Relaxed surfaces of Ca6Zn23 (Fm-3m)

Miller indices refer to the conventional cell with roughly a = 12.8 Å. A slab's termination, or an adsorbate's site, needn't be the most stable one. Unless it was free, the lattice is the bulk crystal's, which may come from another functional.

A (110) slab (18 Ca and 69 Zn atoms, net moment 1.2 μB), relaxed in r2SCAN+rVV10 with the first 29 atoms held:
87
Lattice="8.93 0 0 0 12.6289 0 0 0 27.0711" pbc="T T F"
Zn 0 0 11.975
Zn 1.344 2.207 11.975
Zn 7.586 2.207 11.975
Ca 4.465 2.641 11.975
Zn 2.264 4.758 11.975
Zn 6.666 4.758 11.975
Zn 0 6.314 11.975
Zn 4.465 6.314 11.975
Zn 2.264 7.871 11.975
Zn 6.666 7.871 11.975
Ca 4.465 9.987 11.975
Zn 1.344 10.422 11.975
Zn 7.586 10.422 11.975
Zn 0 4.107 13.319
Zn 0 8.521 13.319
Ca 2.597 0 13.843
Ca 6.333 0 13.843
Zn 0 1.557 14.239
Zn 2.232 3.157 14.207
Zn 6.697 3.157 14.207
Zn 4.465 4.758 14.176
Zn 4.465 7.871 14.176
Zn 2.232 9.472 14.207
Zn 6.697 9.472 14.207
Zn 0 11.072 14.239
Ca 1.868 6.314 14.572
Ca 7.062 6.314 14.572
Zn 4.465 2.207 15.096
Zn 4.465 10.422 15.096
Ca 0 3.466 7.291
Ca 0 9.163 7.291
Zn 3.147 4.044 7.449
Zn 5.783 4.044 7.449
Zn 3.147 8.585 7.449
Zn 5.783 8.585 7.449
Zn 4.465 6.314 7.488
Zn 2.265 1.432 7.568
Zn 6.665 1.432 7.568
Zn 2.265 11.197 7.568
Zn 6.665 11.197 7.568
Zn 4.465 0 7.719
Zn 0 0 7.762
Zn 4.465 2.209 8.845
Zn 4.465 10.42 8.845
Ca 1.878 6.314 9.29
Ca 7.052 6.314 9.29
Zn 2.233 3.185 9.739
Zn 6.697 3.185 9.739
Zn 2.233 9.444 9.739
Zn 6.697 9.444 9.739
Zn 0 1.626 9.761
Zn 4.465 4.793 9.822
Zn 4.465 7.836 9.822
Zn 0 11.003 9.761
Ca 2.566 0 10.175
Ca 6.364 0 10.175
Zn 0 4.146 10.559
Zn 0 8.483 10.559
Zn 0 0 16.248
Zn 2.191 1.552 16.446
Zn 6.739 1.552 16.446
Ca 0 3.753 16.444
Zn 3.115 4.137 16.418
Zn 5.815 4.137 16.418
Zn 3.115 8.492 16.418
Zn 5.815 8.492 16.418
Ca 0 8.876 16.444
Zn 2.191 11.077 16.446
Zn 6.739 11.077 16.446
Zn 4.465 0 16.469
Zn 4.465 6.314 16.509
Zn 4.465 2.13 17.871
Zn 4.465 10.499 17.871
Zn 0 1.416 18.414
Zn 0 11.213 18.414
Zn 2.22 3.12 18.62
Zn 6.71 3.12 18.62
Zn 2.22 9.509 18.62
Zn 6.71 9.509 18.62
Zn 4.465 4.563 18.664
Ca 1.97 6.314 18.705
Ca 6.96 6.314 18.705
Zn 4.465 8.066 18.664
Ca 2.509 0 19.106
Ca 6.421 0 19.106
Zn 0 3.841 19.403
Zn 0 8.787 19.403

A (100) slab (12 Ca and 46 Zn atoms, net moment 0.7 μB), relaxed in r2SCAN+rVV10 with the first 24 atoms held:
58
Lattice="8.93 0 0 0 8.93 0 0 0 26.0922" pbc="T T F"
Zn 4.465 2.264 10.711
Zn 2.264 4.465 10.711
Zn 6.666 4.465 10.711
Zn 4.465 6.666 10.711
Zn 4.465 0 12.268
Ca 1.868 1.868 12.268
Ca 7.062 1.868 12.268
Zn 0 4.465 12.268
Zn 4.465 4.465 12.268
Ca 1.868 7.062 12.268
Ca 7.062 7.062 12.268
Zn 4.465 2.264 13.824
Zn 2.264 4.465 13.824
Zn 6.666 4.465 13.824
Zn 4.465 6.666 13.824
Zn 3.121 0 14.475
Zn 5.809 0 14.475
Zn 0 3.121 14.475
Zn 0 5.809 14.475
Ca 0 0 14.909
Zn 2.232 2.232 15.425
Zn 6.697 2.232 15.425
Zn 2.232 6.697 15.425
Zn 6.697 6.697 15.425
Zn 2.037 0 7.773
Zn 6.893 0 7.773
Zn 0 2.037 7.773
Zn 0 6.893 7.773
Zn 4.465 1.272 8.158
Zn 1.272 4.465 8.158
Zn 7.658 4.465 8.158
Zn 4.465 7.658 8.158
Ca 4.465 4.465 8.375
Zn 2.284 2.284 9.034
Zn 6.646 2.284 9.034
Zn 2.284 6.646 9.034
Zn 6.646 6.646 9.034
Ca 0 0 9.887
Zn 3.081 0 10.166
Zn 5.849 0 10.166
Zn 0 3.081 10.166
Zn 0 5.849 10.166
Ca 4.465 4.465 16.099
Zn 4.465 1.42 16.446
Zn 1.42 4.465 16.446
Zn 7.51 4.465 16.446
Zn 4.465 7.51 16.446
Zn 2.274 0 16.942
Zn 6.656 0 16.942
Zn 0 2.274 16.942
Zn 0 6.656 16.942
Zn 0 0 18.101
Zn 4.465 0 18.58
Zn 0 4.465 18.58
Ca 2.352 2.352 18.788
Ca 6.578 2.352 18.788
Ca 2.352 6.578 18.788
Ca 6.578 6.578 18.788

A (111) slab (24 Ca and 92 Zn atoms, net moment 1.5 μB), relaxed in r2SCAN+rVV10 with the first 52 atoms held:
116
Lattice="8.93 0 0 0 15.4672 0 0 0 29.6026" pbc="T T F"
Zn 0 5.156 11.928
Zn 4.465 12.889 11.928
Zn 0 2.578 12.105
Zn 4.465 2.578 12.105
Zn 2.232 6.445 12.105
Zn 6.697 6.445 12.105
Zn 0 10.311 12.105
Zn 4.465 10.311 12.105
Zn 2.232 14.178 12.105
Zn 6.697 14.178 12.105
Zn 0 0 12.282
Zn 4.465 7.734 12.282
Zn 2.264 1.307 13.004
Zn 6.666 1.307 13.004
Zn 4.465 5.12 13.004
Zn 2.201 9.04 13.004
Zn 6.729 9.04 13.004
Zn 0 12.853 13.004
Ca 1.868 4.077 14.226
Ca 7.062 4.077 14.226
Ca 0 7.312 14.226
Ca 2.597 11.811 14.226
Ca 6.333 11.811 14.226
Ca 4.465 15.046 14.226
Zn 0 1.552 14.477
Zn 3.121 6.958 14.477
Zn 5.809 6.958 14.477
Zn 4.465 9.285 14.477
Zn 1.344 14.691 14.477
Zn 7.586 14.691 14.477
Zn 4.465 2.578 14.801
Zn 0 10.311 14.801
Zn 2.232 1.289 15.751
Zn 6.697 1.289 15.751
Zn 4.465 5.156 15.751
Zn 2.232 9.023 15.751
Zn 6.697 9.023 15.751
Zn 0 12.889 15.751
Zn 0 0 16.7
Zn 4.465 7.734 16.7
Zn 4.465 1.026 17.025
Zn 3.121 3.354 17.025
Zn 5.809 3.354 17.025
Zn 0 8.76 17.025
Zn 1.344 11.087 17.025
Zn 7.586 11.087 17.025
Ca 0 2.999 17.276
Ca 1.868 6.234 17.276
Ca 7.062 6.234 17.276
Ca 4.465 10.733 17.276
Ca 2.597 13.968 17.276
Ca 6.333 13.968 17.276
Zn 0 5.163 7.87
Zn 4.465 2.622 8.541
Zn 2.245 3.864 8.539
Zn 6.685 3.864 8.539
Zn 0 7.738 8.536
Zn 4.465 0.089 8.629
Zn 0 10.264 8.556
Zn 2.159 11.564 8.636
Zn 6.771 11.564 8.636
Zn 4.465 11.36 9.648
Zn 3.132 13.664 9.648
Zn 5.798 13.664 9.648
Zn 0 3.503 9.753
Zn 1.43 5.982 9.758
Zn 7.5 5.982 9.758
Ca 1.999 1.143 9.925
Ca 6.931 1.143 9.925
Ca 4.465 5.423 9.914
Ca 2.485 8.889 9.921
Ca 6.445 8.889 9.921
Ca 0 13.191 9.934
Zn 4.465 0.003 11.326
Zn 2.258 3.851 11.28
Zn 6.672 3.851 11.28
Zn 0 7.77 11.275
Zn 2.225 11.599 11.325
Zn 6.705 11.599 11.325
Zn 2.201 1.271 18.53
Zn 6.729 1.271 18.53
Zn 0 12.91 18.523
Zn 4.465 5.159 18.588
Zn 2.218 9.025 18.561
Zn 6.712 9.025 18.561
Zn 4.465 7.755 19.079
Zn 4.465 2.557 19.331
Zn 0 10.325 19.319
Zn 4.465 0.005 19.413
Zn 2.255 3.868 19.433
Zn 6.675 3.868 19.433
Zn 0 5.175 19.426
Zn 0 7.75 19.448
Zn 2.229 11.574 19.431
Zn 6.701 11.574 19.431
Zn 4.465 12.863 19.406
Zn 0 15.452 19.42
Zn 0 2.564 20.23
Zn 2.25 14.174 20.241
Zn 6.68 14.174 20.241
Zn 2.325 6.467 20.386
Zn 6.605 6.467 20.386
Zn 4.465 10.228 20.39
Zn 4.465 7.696 21.529
Ca 2.407 1.367 21.602
Ca 6.523 1.367 21.602
Ca 0 12.705 21.597
Ca 4.465 4.716 21.72
Zn 0 6.62 21.74
Ca 1.903 9.224 21.701
Ca 7.027 9.224 21.701
Zn 3.157 12.186 21.742
Zn 5.773 12.186 21.742
Zn 1.279 4.342 21.762
Zn 7.65 4.342 21.762
Zn 4.465 14.401 21.757

A (210) slab (24 Ca and 92 Zn atoms, net moment 1.5 μB), relaxed in r2SCAN+rVV10 with the first 41 atoms held:
116
Lattice="12.6289 0 0 -6.3144 14.1195 0 0 0 26.0808" pbc="T T F"
Zn 0 4.236 11.05
Zn 6.314 4.236 11.05
Zn -3.157 11.296 11.05
Zn 3.157 11.296 11.05
Ca 0 11.757 11.28
Zn 4.107 2.961 11.475
Zn 8.521 2.961 11.475
Zn -1.557 9.168 11.726
Zn 1.557 9.168 11.726
Zn 1.557 2.088 11.765
Zn 11.072 2.088 11.765
Ca 6.314 7.29 12
Zn 2.207 4.661 12.325
Zn 10.422 4.661 12.325
Zn 0 0 12.462
Ca 3.673 0 12.462
Ca 8.956 0 12.462
Zn -3.157 7.06 12.462
Zn 3.157 7.06 12.462
Zn -4.107 9.459 12.599
Zn 4.107 9.459 12.599
Ca 0 6.829 12.923
Zn 4.758 4.952 13.197
Zn 7.871 4.952 13.197
Zn -4.758 12.031 13.158
Zn 4.758 12.031 13.158
Zn -2.207 11.159 13.449
Zn 2.207 11.159 13.449
Ca 6.314 2.363 13.643
Zn 3.157 2.824 13.874
Zn 9.472 2.824 13.874
Zn 0 9.884 13.874
Zn 6.314 9.884 13.874
Ca 0 3.285 14.104
Zn -2.207 8.609 14.299
Zn 2.207 8.609 14.299
Zn 1.557 0.696 14.55
Zn 11.072 0.696 14.55
Zn 4.758 7.736 14.589
Zn 7.871 7.736 14.589
Ca 0 12.938 14.824
Zn 4.72 0.783 7.749
Zn 7.909 0.783 7.749
Zn -1.343 7.818 7.807
Zn 1.343 7.818 7.807
Ca 0 5.191 7.869
Zn -4.101 13.803 7.853
Zn 4.101 13.803 7.853
Ca 6.314 5.527 8.204
Zn 3.066 5.721 8.236
Zn 9.563 5.721 8.236
Zn 6.314 12.637 8.233
Zn 0 12.806 8.36
Zn 4.21 3.308 8.459
Zn 8.419 3.308 8.459
Zn -4.041 11.361 8.576
Zn 4.041 11.361 8.576
Zn -1.49 10.465 8.755
Zn 1.49 10.465 8.755
Ca 0 1.594 9.058
Ca -3.698 8.446 9.521
Ca 3.698 8.446 9.521
Zn -2.191 13.061 9.495
Zn 2.191 13.061 9.495
Zn 3.041 1.35 9.706
Zn 9.588 1.35 9.706
Zn 2.112 3.815 9.76
Zn 10.517 3.815 9.76
Zn 0 8.499 9.9
Ca 6.314 1.382 10.061
Zn -1.538 6.365 10.351
Zn 1.538 6.365 10.351
Zn -4.827 13.413 10.485
Zn 4.827 13.413 10.485
Zn 4.143 5.477 10.567
Zn 8.486 5.477 10.567
Ca 6.314 10.807 10.757
Zn 6.314 5.69 15.039
Zn -4.162 10.323 15.224
Zn 4.162 10.323 15.224
Ca 2.562 5.658 15.306
Ca 10.067 5.658 15.306
Zn -3.183 12.74 15.287
Zn 3.183 12.74 15.287
Zn 4.116 1.035 15.394
Zn 8.513 1.035 15.394
Zn 4.831 3.657 15.923
Zn 7.797 3.657 15.923
Zn -1.621 10.55 15.905
Zn 1.621 10.55 15.905
Ca 6.314 12.483 15.916
Zn 2.134 2.676 16.356
Zn 10.495 2.676 16.356
Zn 0 1.322 16.666
Zn 6.314 1.6 16.707
Zn -3.218 8.466 16.714
Zn 3.218 8.466 16.714
Ca 0 8.233 16.915
Ca 6.314 8.876 17.047
Zn 2.295 0.142 17.23
Zn 10.334 0.142 17.23
Zn 4.942 6.223 17.184
Zn 7.687 6.223 17.184
Zn 0 11.588 17.546
Zn -1.415 13.702 17.556
Zn 1.415 13.702 17.556
Zn 4.036 1.93 18.023
Zn 8.593 1.93 18.023
Ca 0 4.327 18.017
Zn 3.307 4.267 18.004
Zn 9.322 4.267 18.004
Zn -2.483 6.57 18.124
Zn 2.483 6.57 18.124
Ca -3.267 11.361 18.173
Ca 3.267 11.361 18.173
Ca 6.314 3.995 18.736

A (531) slab (30 Ca and 115 Zn atoms, net moment 1.8 μB), relaxed in r2SCAN+rVV10 with the first 51 atoms held:
145
Lattice="15.4672 0 0 -2.5779 15.2508 0 0 0 25.5956" pbc="T T F"
Zn 7.734 2.633 10.945
Zn 10.311 7.759 10.867
Zn -1.271 10.207 10.975
Zn 6.463 10.261 11.005
Ca 4.735 12.779 10.984
Zn 3.354 3.968 11.303
Ca 13.968 4.548 11.333
Zn 12.113 14.079 11.406
Zn 12.925 7.414 11.501
Ca 6.234 5.189 11.682
Zn 5.156 2.179 11.779
Zn 3.867 9.804 11.779
Zn 11.6 9.804 11.779
Ca 1.499 14.419 11.877
Zn 10.276 12.195 12.057
Zn 11.087 5.529 12.152
Ca 9.233 15.06 12.226
Zn 6.958 0.389 12.256
Zn 2.578 1.725 12.613
Ca 2.999 6.829 12.575
Zn 1.271 9.347 12.554
Zn 9.005 9.402 12.584
Zn 12.889 11.85 12.691
Zn 1.289 4.14 12.847
Zn 9.023 4.14 12.847
Zn 8.76 6.71 12.795
Zn 0 11.765 12.847
Zn 7.734 11.765 12.847
Zn 9.285 1.57 12.898
Zn 2.578 11.68 13.002
Ca 15.046 1.45 13.119
Zn 0 6.554 13.08
Zn 6.463 14.128 13.11
Zn -1.271 14.183 13.139
Zn 11.087 7.89 13.437
Zn 6.958 2.75 13.541
Ca 6.234 8.47 13.468
Zn 5.192 11.335 13.636
Ca -1.499 9.111 13.816
Zn 12.889 6.1 13.914
Zn 3.867 13.726 13.914
Zn 11.6 13.726 13.914
Ca 11.811 3.09 14.012
Zn 5.12 0.865 14.192
Zn 3.354 9.451 14.287
Ca 4.077 3.731 14.36
Zn 14.691 4.311 14.391
Zn 10.311 5.646 14.748
Ca 10.733 10.751 14.709
Zn 1.271 13.323 14.718
Zn 9.005 13.269 14.689
Ca 1.493 6.563 7.428
Zn 3.754 2.101 7.658
Zn 2.462 9.361 7.749
Zn 11.498 2.2 7.771
Ca 8.971 7.026 7.87
Zn 4.409 7.875 7.866
Zn 8.373 13.07 8.022
Zn 10.166 4.311 8.072
Ca 0.194 14.347 8.079
Zn 1.332 1.757 8.281
Zn 12.908 4.171 8.38
Zn 9.063 1.678 8.486
Zn 0.018 9.05 8.5
Zn 6.164 14.236 8.491
Zn -0.063 4.007 8.619
Zn 6.661 8.966 8.552
Zn 6.434 11.603 8.624
Zn -1.189 11.45 8.652
Zn 5.14 3.925 8.763
Zn 2.507 3.987 8.775
Zn 7.702 4.03 8.797
Zn 6.241 6.325 8.8
Ca 12.55 8.83 8.76
Zn 14.318 6.425 8.934
Zn 12.853 13.688 8.851
Ca 6.214 0.874 9.008
Zn 11.143 0.118 9.099
Ca 14.037 1.164 9.138
Zn 4.404 10.204 9.151
Zn 3.762 6.003 9.633
Zn 11.619 5.97 9.55
Ca 9.2 10.497 9.647
Zn 10.29 13.511 9.637
Ca 1.534 11.172 10.031
Zn 3.353 1.577 10.105
Zn 2.415 8.23 10.061
Zn 12.072 11.632 10.084
Zn 1.218 5.593 10.407
Zn 9.048 5.451 10.483
Zn 1.242 0.215 10.649
Ca 10.812 2.91 10.571
Zn 5.095 7.956 10.596
Zn 7.729 13.035 10.642
Zn 9.03 0.197 10.736
Zn 0.98 2.783 10.687
Zn 7.72 7.875 10.67
Zn -0.962 12.917 10.763
Zn -0.057 7.867 10.877
Zn 2.56 0.445 14.759
Zn 7.749 0.484 14.934
Zn 9.047 8.099 14.949
Zn 0.981 10.61 14.924
Zn 10.33 0.409 15.012
Zn 12.894 0.406 14.998
Zn 1.599 5.506 14.964
Zn 1.299 8.04 14.991
Zn 7.762 10.515 15.041
Ca 7.23 5.385 15.14
Zn 8.997 2.856 15.191
Zn 1.355 2.75 15.258
Zn 3.393 11.892 15.615
Ca -1.548 12.371 15.733
Zn -0.869 6.659 15.833
Zn -2.452 15.217 15.856
Zn 6.465 2.306 16.136
Zn 14.321 2.352 16.072
Zn 5.193 9.996 16.069
Ca 6.286 13.026 16.058
Zn 12.929 4.585 16.442
Zn 6.973 8.182 16.528
Zn 11.062 13.386 16.451
Ca 4.094 7.087 16.593
Zn 3.759 1.82 16.711
Ca 11.785 7.46 16.665
Zn 11.86 2.125 16.946
Zn 10.319 4.29 16.902
Zn 2.657 9.817 16.856
Zn 0.055 4.411 16.975
Zn 1.193 12.078 17.048
Zn 0.073 14.526 17.037
Ca 2.969 14.683 16.974
Zn 2.645 4.284 17.058
Zn 9.083 11.945 17.08
Zn 8.816 14.611 17.148
Zn 5.165 4.111 17.238
Zn 9.324 9.314 17.227
Zn 1.273 6.581 17.31
Zn 8.896 6.614 17.261
Ca -0.154 9.229 17.543
Zn 13.684 0.412 17.577
Zn 7.777 4.167 17.659
Zn 7.128 10.462 17.678
Ca 9.095 1.368 17.797
Ca 1.119 1.67 18.14

A (210) slab (24 Ca and 92 Zn atoms, net moment 1.9 μB), relaxed in r2SCAN+rVV10 with the first 39 atoms held:
116
Lattice="12.6289 0 0 -6.3144 14.1195 0 0 0 26.2763" pbc="T T F"
Ca 6.314 0.461 11.241
Zn 4.107 5.785 11.435
Zn 8.521 5.785 11.435
Zn -1.557 4.912 11.726
Zn 1.557 4.912 11.726
Zn -1.557 11.992 11.687
Zn 1.557 11.992 11.687
Ca 6.314 10.114 11.961
Zn -2.207 7.485 12.285
Zn 2.207 7.485 12.285
Zn 0 2.824 12.422
Ca 3.673 2.824 12.422
Ca 8.956 2.824 12.422
Zn -3.157 9.884 12.422
Zn 3.157 9.884 12.422
Zn -4.107 12.283 12.559
Zn 4.107 12.283 12.559
Ca 0 9.653 12.884
Zn 1.557 0.735 13.119
Zn 11.072 0.735 13.119
Zn 4.758 7.776 13.158
Zn 7.871 7.776 13.158
Zn -2.207 13.982 13.409
Zn 2.207 13.982 13.409
Ca 6.314 5.186 13.604
Zn 3.157 5.648 13.834
Zn 9.472 5.648 13.834
Zn 0 12.708 13.834
Zn 6.314 12.708 13.834
Ca 0 6.109 14.065
Zn -2.207 11.433 14.259
Zn 2.207 11.433 14.259
Zn -1.557 3.52 14.511
Zn 1.557 3.52 14.511
Zn 4.758 10.56 14.55
Zn 7.871 10.56 14.55
Ca 6.314 1.643 14.785
Zn -4.107 13.133 15.109
Zn 4.107 13.133 15.109
Ca 0 8.017 7.816
Zn -1.365 10.643 7.816
Zn 1.365 10.643 7.816
Zn 2.183 2.519 7.907
Zn 10.445 2.519 7.907
Zn 0 1.314 8.234
Zn -3.062 8.613 8.234
Zn 3.062 8.613 8.234
Ca 6.314 8.689 8.169
Zn 6.314 1.088 8.438
Zn 2.278 0.074 8.54
Zn 10.351 0.074 8.54
Zn 4.486 6.425 8.837
Zn 8.143 6.425 8.837
Zn -1.606 13.213 8.777
Zn 1.606 13.213 8.777
Ca 0 4.407 9.071
Zn 4.144 1.832 9.379
Zn 8.485 1.832 9.379
Ca -3.743 11.274 9.532
Ca 3.743 11.274 9.532
Ca 6.314 4.104 9.63
Zn 3.136 4.212 9.575
Zn 9.493 4.212 9.575
Zn -2.122 6.63 9.683
Zn 2.122 6.63 9.683
Zn 0 11.346 9.858
Zn -1.514 9.186 10.322
Zn 1.514 9.186 10.322
Zn 1.49 2.113 10.496
Zn 11.139 2.113 10.496
Zn 4.134 8.373 10.585
Zn 8.495 8.373 10.585
Ca 6.314 13.624 10.719
Zn 3.141 0.008 10.997
Zn 9.488 0.008 10.997
Zn 0 7.029 11
Zn 6.314 7.039 10.965
Zn 6.314 8.508 15.048
Zn 3.138 1.435 15.261
Zn 9.491 1.435 15.261
Ca -2.648 8.45 15.254
Ca 2.648 8.45 15.254
Zn 4.128 3.854 15.356
Zn 8.5 3.854 15.356
Ca 0 1.186 15.848
Zn 4.845 6.47 15.936
Zn 7.784 6.47 15.936
Zn -1.56 13.361 15.901
Zn 1.56 13.361 15.901
Zn -2.149 5.517 16.319
Zn 2.149 5.517 16.319
Ca 0 10.653 16.28
Zn 0 4.162 16.608
Zn 6.314 4.406 16.698
Zn -3.246 11.33 16.71
Zn 3.246 11.33 16.71
Ca 6.314 11.732 17.004
Zn 2.299 2.992 17.167
Zn 10.329 2.992 17.167
Zn 4.915 9.106 17.2
Zn 7.714 9.106 17.2
Zn 4.919 2.353 17.497
Zn 7.71 2.353 17.497
Zn 6.314 0.091 17.763
Zn 4.025 4.782 17.985
Zn 8.604 4.782 17.985
Ca 0 7.139 17.996
Zn 3.276 7.181 17.97
Zn 9.353 7.181 17.97
Zn -2.343 9.502 18.14
Zn 2.343 9.502 18.14
Ca 2.924 0.142 18.16
Ca 9.705 0.142 18.16
Zn -1.332 11.959 18.438
Zn 1.332 11.959 18.438
Ca 6.314 6.852 18.704

A (221) slab (30 Ca and 115 Zn atoms, net moment 1.2 μB), relaxed in r2SCAN+rVV10:
145
Lattice="8.93 0 0 0 26.7899 0 0 0 25.5441" pbc="T T F"
Ca 0.003 8.654 7.628
Zn 6.889 15.791 7.616
Zn 2.177 1.96 7.869
Zn 3.208 8.059 7.901
Zn 5.752 8.054 7.917
Zn 0.081 17.034 8.03
Ca 2.575 25.817 8.04
Zn 8.892 14.358 8.105
Ca 6.399 25.98 8.061
Zn 6.677 18.233 8.297
Zn 2.29 20.822 8.313
Zn 6.621 20.885 8.261
Zn 0.101 0.534 8.484
Zn 4.477 10.269 8.481
Zn 8.906 19.543 8.48
Zn 4.526 1.622 8.569
Zn 4.501 5.957 8.614
Ca 2.474 12.692 8.594
Ca 6.436 12.733 8.627
Zn 2.195 18.128 8.858
Zn 8.919 22.019 8.949
Zn 4.453 19.361 8.999
Zn 8.917 24.722 9.135
Ca 8.892 3.471 9.246
Zn 3.158 3.849 9.19
Zn 8.921 11.192 9.188
Zn 5.764 3.822 9.276
Ca 4.531 16.205 9.547
Zn 4.446 21.84 9.519
Zn 6.747 23.166 9.497
Zn 2.219 9.681 9.577
Zn 6.725 9.698 9.591
Zn 2.132 23.167 9.581
Zn 1.502 15.605 9.697
Zn 6.747 1.471 10.013
Zn 7.581 15.576 10.049
Zn 4.424 24.323 9.983
Ca 1.907 6.573 10.265
Ca 7.036 6.576 10.289
Zn 2.109 1.338 10.418
Zn 4.478 8.199 10.39
Zn 4.441 0 10.626
Zn 0.02 13.44 10.623
Zn 8.862 17.822 10.569
Zn 0.008 9.05 10.792
Ca 6.929 20.182 11.003
Zn 8.798 26.756 10.957
Ca 1.881 20.246 11.053
Zn 6.656 25.32 11.067
Zn 2.15 25.428 11.141
Zn 4.435 2.466 11.234
Zn 4.457 5.216 11.285
Zn 1.372 11.34 11.395
Zn 7.588 11.358 11.43
Zn 4.421 18.589 11.4
Ca 4.483 10.99 11.47
Zn 2.24 3.715 11.686
Zn 6.705 3.702 11.693
Zn 2.205 17.134 11.695
Zn 6.668 17.126 11.822
Zn 3.075 22.936 11.938
Zn 5.767 22.909 11.895
Ca 8.886 23.376 11.874
Zn 0.067 2.226 12.195
Zn 0.015 4.918 12.171
Zn 2.303 8.928 12.245
Zn 6.639 8.923 12.25
Ca 2.667 14.049 12.178
Zn 0.106 15.622 12.185
Ca 6.386 14.053 12.445
Zn 4.441 25.194 12.644
Zn 0.009 7.442 12.772
Zn 4.462 7.442 12.772
Zn 4.431 20.837 12.772
Zn 4.441 16.48 12.9
Ca 6.386 0.83 13.099
Zn 2.303 5.955 13.299
Zn 6.639 5.961 13.294
Zn 0.067 12.657 13.349
Ca 2.667 0.835 13.366
Zn 0.015 9.965 13.373
Zn 0.106 26.051 13.359
Zn 3.075 18.737 13.606
Zn 5.767 18.764 13.649
Ca 8.886 18.298 13.67
Zn 6.668 24.547 13.722
Zn 2.205 24.54 13.849
Zn 2.24 11.168 13.858
Zn 6.705 11.181 13.851
Zn 1.372 3.544 14.149
Zn 7.588 3.525 14.114
Ca 4.483 3.894 14.074
Zn 4.421 23.084 14.144
Zn 4.457 9.667 14.259
Zn 4.435 12.418 14.31
Zn 2.15 16.245 14.403
Zn 6.656 16.353 14.477
Ca 1.881 21.428 14.491
Ca 6.929 21.491 14.541
Zn 8.798 14.917 14.587
Zn 0.008 5.833 14.752
Zn 0.02 1.443 14.921
Zn 4.441 14.883 14.918
Zn 8.862 23.851 14.975
Zn 2.109 13.545 15.126
Zn 4.478 6.685 15.154
Ca 1.907 8.31 15.279
Ca 7.036 8.307 15.255
Zn 6.747 13.413 15.531
Zn 7.581 26.097 15.495
Zn 4.424 17.35 15.561
Zn 1.502 26.068 15.847
Zn 2.219 5.202 15.967
Zn 6.725 5.186 15.953
Zn 2.132 18.506 15.963
Zn 6.747 18.507 16.047
Zn 4.446 19.833 16.025
Ca 4.531 25.468 15.997
Zn 5.764 11.062 16.268
Ca 8.892 11.412 16.298
Zn 8.921 3.691 16.356
Zn 3.158 11.034 16.354
Zn 8.917 16.951 16.409
Zn 4.453 22.313 16.545
Zn 8.919 19.654 16.595
Zn 2.195 23.545 16.686
Ca 6.436 2.15 16.917
Zn 4.501 8.926 16.93
Ca 2.474 2.191 16.95
Zn 4.526 13.261 16.975
Zn 4.477 4.615 17.063
Zn 0.101 14.35 17.06
Zn 8.906 22.131 17.064
Zn 2.29 20.852 17.232
Zn 6.677 23.44 17.247
Zn 6.621 20.788 17.283
Zn 8.892 0.525 17.439
Ca 6.399 15.694 17.483
Ca 2.575 15.857 17.504
Zn 0.081 24.639 17.514
Zn 3.208 6.825 17.643
Zn 5.752 6.829 17.627
Zn 2.177 12.924 17.675
Ca 0.003 6.229 17.916
Zn 6.889 25.882 17.928
